Relaxed structures from a DFT study of Y on Hf's site in HfZrO4 (Pc)

They can include metastable forms and reference structures, such as a clean host or a free molecule. Learned potentials proposed many of the starting structures, and made any amorphous part.

A periodic cell (Hf23O96YZr24, charge -1), relaxed in HSE06:
144
Lattice="-5.2703 -10.0914 5.0721 -5.2277 5.0457 -10.1443 5.2845 -5.0457 -10.1443" pbc="T T T"
Zr -0.124 -1.176 -17.752
O -1.431 -4.935 -16.515
O -1.374 0.266 -16.483
O -0.729 -2.071 -16.013
Hf -2.424 -6.237 -15.202
Y 0.178 -3.849 -15.195
Hf -2.409 -1.152 -15.235
O -1.176 0.187 -13.953
O -3.82 -5.24 -13.948
O -1.243 -4.937 -13.887
O -3.798 -0.177 -13.946
O -4.531 -7.918 -13.408
O -1.891 -7.269 -13.408
O -4.513 -2.872 -13.407
O -1.867 -2.204 -13.446
O 0.778 -2.847 -13.249
Zr -2.756 -8.922 -12.672
Zr -5.376 -6.226 -12.672
Zr -0.125 -6.235 -12.665
Zr -2.747 -3.88 -12.683
Zr 2.501 -3.867 -12.656
Zr -0.13 -1.177 -12.663
Zr -2.754 1.184 -12.678
O -4.014 -10.256 -11.411
O -1.374 -9.905 -11.405
O -4 -5.227 -11.402
O 1.245 -5.237 -11.379
O -1.376 -4.854 -11.377
O 3.885 -4.866 -11.402
O -4.006 -0.183 -11.413
O -1.384 0.188 -11.401
O -3.319 -7.896 -10.86
O -3.313 -2.854 -10.863
O -5.937 -2.185 -10.867
O -3.319 2.189 -10.871
O -5.931 -7.207 -10.843
O -0.692 -7.236 -10.85
O 1.968 -2.887 -10.786
O -0.689 -2.175 -10.841
Hf -2.419 -11.267 -10.145
Hf -5.059 -8.913 -10.146
Hf 0.205 -8.921 -10.142
Hf -2.425 -6.219 -10.132
Hf 2.824 -6.22 -10.143
Hf -5.047 -3.865 -10.137
Hf 0.199 -3.868 -10.135
Hf -2.43 -1.173 -10.134
Hf -5.055 1.176 -10.145
O -3.81 -10.273 -8.881
O -1.175 -9.902 -8.871
O -3.804 -5.224 -8.872
O 1.441 -5.233 -8.866
O -6.429 -4.866 -8.877
O -1.179 -4.863 -8.862
O 4.066 -4.858 -8.884
O -3.815 -0.171 -8.899
O -6.432 0.18 -8.885
O -1.176 0.176 -8.877
O 3.336 -7.228 -8.359
O -7.157 -2.192 -8.352
O -1.896 -12.272 -8.341
O -4.537 -7.92 -8.328
O 0.71 -7.919 -8.336
O -7.166 -7.217 -8.333
O -1.914 -7.218 -8.323
O -4.534 -2.872 -8.326
O 0.704 -2.871 -8.316
O -1.918 -2.17 -8.322
O -4.539 2.181 -8.345
Zr -0.142 -11.277 -7.604
Zr -2.767 -8.914 -7.604
Zr 2.486 -8.914 -7.602
Zr -5.392 -6.229 -7.605
Zr -0.137 -6.229 -7.601
Zr -8.018 -3.866 -7.606
Zr -2.765 -3.859 -7.589
Zr 2.48 -3.852 -7.612
Zr -5.39 -1.176 -7.593
Zr -0.139 -1.175 -7.596
Zr -2.769 1.18 -7.598
O -3.945 -0.263 -6.375
O -4.019 -10.28 -6.326
O 1.207 -10.274 -6.328
O -1.402 -9.909 -6.33
O -9.277 -5.237 -6.338
O -4.022 -5.24 -6.33
O 1.234 -5.225 -6.33
O -6.648 -4.866 -6.333
O -1.39 -4.864 -6.328
O -1.364 0.205 -6.328
O -3.269 2.238 -5.861
O -0.704 -12.281 -5.789
O -3.33 -7.909 -5.787
O 1.92 -7.904 -5.794
O -5.956 -7.24 -5.801
O -0.705 -7.234 -5.791
O -8.593 -2.868 -5.799
O -3.316 -2.89 -5.759
O 1.918 -2.847 -5.787
O -5.954 -2.199 -5.783
O -0.708 -2.183 -5.793
Hf 0.188 -13.97 -5.073
Hf -2.439 -11.267 -5.06
Hf -5.068 -8.918 -5.066
Hf 0.184 -8.918 -5.07
Hf -7.691 -6.226 -5.069
Hf -2.439 -6.222 -5.069
Hf -5.067 -3.875 -5.06
Hf 0.185 -3.863 -5.068
Hf -2.449 -1.161 -5.072
O -3.822 -10.274 -3.802
O -1.198 -9.906 -3.803
O -9.07 -5.221 -3.817
O -3.816 -5.238 -3.801
O -6.442 -4.881 -3.806
O -1.19 -4.87 -3.808
O -1.187 0.177 -3.807
O -3.793 -0.227 -3.748
O -4.543 -7.92 -3.263
O -7.157 -7.232 -3.282
O -1.916 -7.224 -3.263
O 0.709 -2.868 -3.266
O -1.91 -2.191 -3.26
O -1.924 -12.248 -3.238
O -4.557 -2.889 -3.246
Zr -2.775 -8.911 -2.531
Zr -5.401 -6.233 -2.529
Zr -0.145 -6.228 -2.536
Zr -2.778 -3.863 -2.533
Zr -0.155 -1.184 -2.533
O -4.024 -10.276 -1.26
O -1.399 -9.896 -1.259
O -4.027 -5.232 -1.258
O -1.403 -4.863 -1.265
O -3.335 -7.906 -0.723
O -5.936 -7.212 -0.707
O -3.349 -2.86 -0.722
O -0.722 -2.188 -0.725
Hf -2.449 -11.262 0.001
Hf -5.078 -8.914 0.003
Hf -2.447 -6.222 0.003
O -3.829 -10.27 1.264
O -3.833 -5.232 1.268
O -4.559 -7.918 1.815

A periodic cell (Hf23O96YZr24, charge -1), relaxed in DD-r2SCAN (20.5% exact exchange):
144
Lattice="-5.2573 -10.0683 5.0593 -5.2122 5.0342 -10.1186 5.2723 -5.0342 -10.1186" pbc="T T T"
Zr -0.122 -1.17 -17.708
O -1.421 -4.921 -16.475
O -1.361 0.272 -16.444
O -0.721 -2.056 -15.959
Hf -2.418 -6.22 -15.164
Y 0.178 -3.841 -15.158
Hf -2.403 -1.146 -15.198
O -3.817 -5.235 -13.916
O -1.247 -4.919 -13.855
O -3.795 -0.184 -13.914
O -1.181 0.195 -13.922
O -4.526 -7.911 -13.364
O -1.894 -7.241 -13.363
O -4.509 -2.876 -13.363
O -1.869 -2.187 -13.403
O 0.766 -2.854 -13.199
Zr -2.739 -3.871 -12.651
Zr -2.747 -8.903 -12.642
Zr -5.361 -6.21 -12.64
Zr -0.123 -6.219 -12.634
Zr 2.497 -3.86 -12.625
Zr -0.129 -1.171 -12.632
Zr -2.745 1.18 -12.648
O -3.994 -10.236 -11.382
O -1.361 -9.878 -11.377
O -3.981 -5.218 -11.373
O 1.25 -5.228 -11.351
O 3.884 -4.852 -11.374
O -3.986 -0.186 -11.384
O -1.371 0.192 -11.373
O -1.364 -4.839 -11.349
O -3.306 -7.882 -10.819
O -5.911 -7.185 -10.801
O -0.686 -7.214 -10.809
O -3.301 -2.851 -10.823
O -5.917 -2.175 -10.827
O -0.683 -2.164 -10.8
O -3.306 2.18 -10.83
O 1.968 -2.885 -10.744
Hf -2.413 -11.237 -10.12
Hf -5.046 -8.894 -10.121
Hf 0.204 -8.902 -10.118
Hf -2.419 -6.202 -10.107
Hf 2.816 -6.204 -10.118
Hf -5.035 -3.858 -10.112
Hf 0.198 -3.861 -10.111
Hf -2.425 -1.167 -10.109
Hf -5.042 1.171 -10.12
O -3.809 -10.258 -8.862
O -1.18 -9.871 -8.852
O -3.802 -5.219 -8.854
O -6.42 -4.847 -8.858
O 4.046 -4.839 -8.867
O -3.814 -0.179 -8.88
O -6.425 0.188 -8.867
O -1.182 0.184 -8.858
O 1.428 -5.228 -8.848
O -1.184 -4.844 -8.844
O -1.9 -12.232 -8.308
O -4.534 -7.913 -8.296
O 0.7 -7.912 -8.304
O -7.156 -7.188 -8.301
O -1.918 -7.19 -8.291
O 3.319 -7.199 -8.327
O -4.53 -2.877 -8.294
O 0.692 -2.875 -8.285
O -7.146 -2.176 -8.322
O -1.921 -2.152 -8.291
O -4.536 2.165 -8.312
Zr -0.141 -11.25 -7.586
Zr -2.759 -8.895 -7.585
Zr 2.479 -8.894 -7.585
Zr -5.377 -6.213 -7.587
Zr -0.136 -6.213 -7.584
Zr -7.996 -3.858 -7.588
Zr -2.757 -3.851 -7.571
Zr 2.474 -3.843 -7.596
Zr -5.376 -1.172 -7.576
Zr -0.138 -1.171 -7.578
Zr -2.761 1.176 -7.581
O -3.927 -0.267 -6.36
O -4 -10.261 -6.31
O 1.211 -10.254 -6.312
O -1.39 -9.882 -6.314
O -9.244 -5.229 -6.321
O -4.003 -5.232 -6.314
O 1.239 -5.216 -6.315
O -6.622 -4.851 -6.317
O -1.379 -4.849 -6.312
O -1.352 0.209 -6.313
O -0.699 -12.248 -5.761
O -3.318 -7.895 -5.759
O 1.918 -7.889 -5.766
O -5.937 -7.219 -5.773
O -0.7 -7.213 -5.763
O -8.567 -2.865 -5.772
O 1.916 -2.845 -5.76
O -5.936 -2.19 -5.755
O -0.702 -2.174 -5.765
O -3.254 2.229 -5.833
O -3.304 -2.888 -5.73
Hf 0.187 -13.94 -5.062
Hf -5.056 -8.9 -5.054
Hf 0.183 -8.899 -5.058
Hf -7.671 -6.209 -5.057
Hf -2.434 -6.206 -5.057
Hf 0.183 -3.856 -5.057
Hf -2.443 -1.157 -5.059
Hf -2.433 -11.239 -5.048
Hf -5.054 -3.868 -5.049
O -3.822 -10.258 -3.796
O -1.204 -9.875 -3.797
O -9.056 -5.217 -3.81
O -3.815 -5.234 -3.795
O -6.435 -4.862 -3.799
O -1.196 -4.851 -3.802
O -1.192 0.184 -3.8
O -3.79 -0.235 -3.742
O -7.148 -7.204 -3.264
O -1.929 -12.207 -3.218
O -4.541 -7.913 -3.244
O -1.921 -7.196 -3.245
O -4.554 -2.894 -3.228
O 0.698 -2.873 -3.247
O -1.912 -2.175 -3.241
Zr -2.768 -8.892 -2.525
Zr -5.387 -6.217 -2.524
Zr -0.145 -6.212 -2.531
Zr -2.771 -3.856 -2.529
Zr -0.154 -1.179 -2.528
O -4.006 -10.256 -1.257
O -1.388 -9.869 -1.256
O -4.009 -5.224 -1.256
O -1.392 -4.847 -1.263
O -3.324 -7.892 -0.708
O -5.917 -7.189 -0.69
O -3.338 -2.858 -0.707
O -0.717 -2.178 -0.709
Hf -2.445 -11.234 0
Hf -5.067 -8.895 0.003
Hf -2.443 -6.205 0.001
O -3.829 -10.253 1.257
O -3.833 -5.227 1.262
O -4.558 -7.911 1.821

A periodic cell (Hf23O96YZr24, charge -1), relaxed in r2SCAN:
144
Lattice="-5.2808 -10.1022 5.078 -5.2348 5.0511 -10.1561 5.2962 -5.0511 -10.1561" pbc="T T T"
Zr -0.12 -1.174 -17.777
O -1.429 -4.937 -16.532
O -1.369 0.275 -16.502
O -0.723 -2.064 -16.017
Hf -2.411 -1.149 -15.257
Hf -2.427 -6.241 -15.222
Y 0.182 -3.855 -15.218
O -3.829 -5.256 -13.967
O -3.807 -0.187 -13.965
O -1.181 0.199 -13.974
O -1.247 -4.934 -13.906
O -1.88 -2.193 -13.453
O -4.55 -7.94 -13.414
O -1.906 -7.264 -13.413
O -4.532 -2.888 -13.413
O 0.766 -2.866 -13.248
Zr -2.758 -8.935 -12.691
Zr -5.382 -6.231 -12.689
Zr -0.122 -6.24 -12.683
Zr -2.749 -3.884 -12.701
Zr 2.51 -3.873 -12.674
Zr -0.129 -1.174 -12.681
Zr -2.756 1.184 -12.697
O -4.015 -10.27 -11.421
O -1.37 -9.911 -11.415
O -4.001 -5.236 -11.411
O 1.253 -5.246 -11.39
O -1.372 -4.855 -11.388
O 3.898 -4.867 -11.413
O -4.007 -0.187 -11.424
O -1.38 0.193 -11.412
O -3.321 -7.906 -10.857
O -3.315 -2.858 -10.861
O -5.943 -2.185 -10.865
O -3.32 2.19 -10.868
O -5.937 -7.211 -10.839
O -0.689 -7.241 -10.846
O 1.976 -2.891 -10.782
O -0.686 -2.175 -10.838
Hf -2.422 -11.275 -10.16
Hf -5.067 -8.924 -10.162
Hf 0.207 -8.932 -10.157
Hf 2.83 -6.225 -10.158
Hf -5.056 -3.871 -10.152
Hf 0.201 -3.874 -10.151
Hf -5.063 1.175 -10.16
Hf -2.428 -6.223 -10.147
Hf -2.434 -1.171 -10.149
O -3.821 -10.296 -8.894
O -1.18 -9.901 -8.884
O -3.814 -5.239 -8.886
O 1.439 -5.249 -8.881
O -6.443 -4.86 -8.891
O -1.184 -4.857 -8.876
O 4.069 -4.853 -8.899
O -3.826 -0.181 -8.913
O -6.448 0.192 -8.899
O -1.181 0.187 -8.891
O 3.33 -7.221 -8.358
O -7.182 -2.181 -8.353
O -1.912 -12.271 -8.34
O -4.558 -7.942 -8.327
O 0.7 -7.941 -8.335
O -7.191 -7.21 -8.332
O -1.93 -7.212 -8.323
O -4.554 -2.888 -8.326
O 0.692 -2.887 -8.316
O -1.933 -2.157 -8.322
O -4.56 2.169 -8.342
Zr -0.14 -11.287 -7.616
Zr -2.77 -8.926 -7.616
Zr 2.492 -8.924 -7.615
Zr -5.399 -6.234 -7.618
Zr -0.135 -6.234 -7.615
Zr -8.03 -3.871 -7.619
Zr -2.767 -3.864 -7.601
Zr 2.486 -3.857 -7.627
Zr -5.398 -1.176 -7.607
Zr -0.137 -1.174 -7.609
Zr -2.771 1.18 -7.613
O -3.945 -0.271 -6.381
O -4.02 -10.296 -6.33
O 1.214 -10.289 -6.332
O -1.399 -9.914 -6.334
O -4.024 -5.25 -6.334
O -9.288 -5.247 -6.342
O 1.242 -5.234 -6.336
O -6.654 -4.866 -6.337
O -1.387 -4.865 -6.332
O -1.36 0.21 -6.334
O -3.268 2.239 -5.855
O -0.702 -12.293 -5.781
O -3.333 -7.919 -5.778
O 1.927 -7.913 -5.785
O -5.964 -7.246 -5.793
O -0.703 -7.24 -5.783
O -8.605 -2.872 -5.791
O 1.925 -2.851 -5.779
O -5.962 -2.199 -5.774
O -0.706 -2.184 -5.785
O -3.318 -2.895 -5.749
Hf 0.189 -13.987 -5.083
Hf -2.442 -11.277 -5.069
Hf -5.077 -8.93 -5.075
Hf 0.185 -8.929 -5.079
Hf -7.704 -6.23 -5.079
Hf -2.443 -6.226 -5.078
Hf -5.075 -3.881 -5.07
Hf 0.186 -3.869 -5.078
Hf -2.452 -1.161 -5.081
O -3.833 -10.295 -3.809
O -1.204 -9.906 -3.811
O -3.827 -5.254 -3.809
O -9.091 -5.238 -3.824
O -6.458 -4.876 -3.813
O -1.197 -4.864 -3.815
O -3.802 -0.238 -3.757
O -1.192 0.188 -3.814
O -4.565 -7.942 -3.257
O -7.183 -7.226 -3.276
O -1.933 -7.218 -3.257
O 0.698 -2.884 -3.26
O -1.925 -2.18 -3.252
O -1.941 -12.246 -3.23
O -4.578 -2.906 -3.24
Zr -2.779 -8.922 -2.537
Zr -5.41 -6.238 -2.535
Zr -0.144 -6.232 -2.543
Zr -2.782 -3.869 -2.541
Zr -0.154 -1.183 -2.54
O -4.027 -10.29 -1.259
O -1.397 -9.901 -1.257
O -4.03 -5.242 -1.257
O -1.402 -4.863 -1.264
O -3.339 -7.916 -0.709
O -5.944 -7.216 -0.691
O -3.353 -2.865 -0.708
O -0.721 -2.188 -0.71
Hf -2.454 -11.272 -0.002
Hf -5.088 -8.925 0
Hf -2.452 -6.226 -0.001
O -3.841 -10.29 1.262
O -3.845 -5.248 1.267
O -4.582 -7.94 1.827
